Relaxed structures: Pnna BiNbO4(010) on Fd-3m Si(110)

3 cells of BiNbO4(010) on 4 of Si(110), with [100] along [001]; the film is strained by +2.8% and −4.4% in the plane and +0.2% along its normal. The learned potential PET-MAD placed the film on the substrate, for up to three pairs of terminations. DFT then relaxed up to 6 Å on each side of the interface, with the rest of the substrate held and the rest of the film rigid, and the same atoms of each slab alone.

The strained slab of Pnna BiNbO4(010) alone (24 Bi, 24 Nb and 96 O atoms), relaxed in r2SCAN+rVV10:
144
Lattice="0 5.431 0 -15.3612 0 0 0 0 35.84" pbc="T T F"
Bi -12.018 0.635 6.845
Bi -6.898 0.635 6.845
Bi -1.777 0.635 6.845
O -11.438 2.542 7.385
O -6.317 2.542 7.385
O -1.196 2.542 7.385
O -15.314 5.396 7.486
O -10.194 5.396 7.486
O -5.073 5.396 7.486
O -12.925 0.888 8.712
O -7.805 0.888 8.712
O -2.684 0.888 8.712
O -13.519 3.746 8.726
O -8.399 3.746 8.726
O -3.278 3.746 8.726
Nb -12.046 2.815 9.222
Nb -6.926 2.815 9.222
Nb -1.805 2.815 9.222
Nb -14.645 0.014 9.309
Nb -9.524 0.014 9.309
Nb -4.404 0.014 9.308
O -10.4 1.52 9.904
O -5.279 1.52 9.904
O -0.159 1.52 9.905
O -10.964 4.222 9.928
O -5.844 4.222 9.928
O -0.724 4.222 9.928
O -12.762 2.256 11.001
O -7.642 2.256 11
O -2.521 2.256 11.001
O -13.796 4.999 11.077
O -8.676 4.999 11.077
O -3.556 4.999 11.077
Bi -12.118 0.356 12.134
Bi -6.998 0.356 12.134
Bi -1.877 0.356 12.134
Bi -14.4 3.069 12.139
Bi -9.28 3.069 12.139
Bi -4.159 3.069 12.139
O -13.676 1.239 13.306
O -8.555 1.239 13.306
O -3.435 1.239 13.306
O -12.843 3.957 13.308
O -7.722 3.957 13.308
O -2.602 3.957 13.308
O -10.668 2.453 14.374
O -5.547 2.453 14.374
O -0.427 2.453 14.374
O -10.73 5.169 14.381
O -5.609 5.169 14.381
O -0.489 5.169 14.381
Nb -14.537 0.873 15.066
Nb -9.417 0.873 15.066
Nb -4.296 0.873 15.066
Nb -11.975 3.59 15.062
Nb -6.854 3.59 15.062
Nb -1.734 3.59 15.062
O -13.248 2.417 15.749
O -8.128 2.417 15.749
O -3.007 2.417 15.749
O -13.271 5.131 15.761
O -8.151 5.131 15.761
O -3.031 5.131 15.761
O -10.275 1.257 16.821
O -5.154 1.257 16.821
O -0.034 1.257 16.821
O -11.126 3.97 16.825
O -6.005 3.97 16.825
O -0.885 3.97 16.825
Bi -11.841 0.376 17.987
Bi -6.721 0.376 17.987
Bi -1.6 0.376 17.987
Bi -14.677 3.09 17.985
Bi -9.557 3.09 17.985
Bi -4.436 3.09 17.985
O -11.119 2.209 19.153
O -5.999 2.209 19.153
O -0.878 2.209 19.153
O -10.279 4.92 19.153
O -5.158 4.92 19.153
O -0.038 4.92 19.153
O -13.238 1.001 20.223
O -8.117 1.001 20.223
O -2.997 1.001 20.223
O -13.282 3.718 20.229
O -8.162 3.718 20.229
O -3.041 3.718 20.229
Nb -11.979 2.572 20.912
Nb -6.858 2.572 20.912
Nb -1.738 2.572 20.912
Nb -14.538 5.287 20.913
Nb -9.417 5.287 20.913
Nb -4.297 5.287 20.913
O -10.699 1.022 21.596
O -5.579 1.022 21.596
O -0.458 1.022 21.596
O -10.701 3.736 21.604
O -5.581 3.736 21.604
O -0.461 3.736 21.604
O -12.832 2.191 22.673
O -7.711 2.191 22.673
O -2.591 2.191 22.673
O -13.69 4.912 22.675
O -8.569 4.912 22.675
O -3.449 4.912 22.675
Bi -12.118 0.356 23.834
Bi -6.998 0.356 23.834
Bi -1.877 0.356 23.834
Bi -14.4 3.069 23.838
Bi -9.28 3.069 23.838
Bi -4.159 3.069 23.838
O -13.696 1.198 25.039
O -8.576 1.198 25.039
O -3.455 1.198 25.039
O -12.798 3.929 24.966
O -7.678 3.929 24.966
O -2.558 3.929 24.966
O -10.545 2.589 26.063
O -5.425 2.589 26.063
O -0.304 2.589 26.063
O -10.943 5.382 26.109
O -5.823 5.382 26.109
O -0.702 5.382 26.109
Nb -11.852 3.696 26.737
Nb -6.731 3.696 26.737
Nb -1.611 3.696 26.737
Nb -14.578 0.902 26.839
Nb -9.458 0.902 26.839
Nb -4.337 0.902 26.839
O -13.144 2.4 27.398
O -8.024 2.4 27.398
O -2.903 2.4 27.398
O -13.546 4.899 27.481
O -8.426 4.899 27.481
O -3.305 4.899 27.481
O -15.181 1.446 28.54
O -10.06 1.446 28.54
O -4.94 1.446 28.54
O -11.07 4.01 28.454
O -5.949 4.01 28.454
O -0.829 4.01 28.454
Bi -14.304 3.333 29.022
Bi -9.184 3.333 29.022
Bi -4.063 3.333 29.022
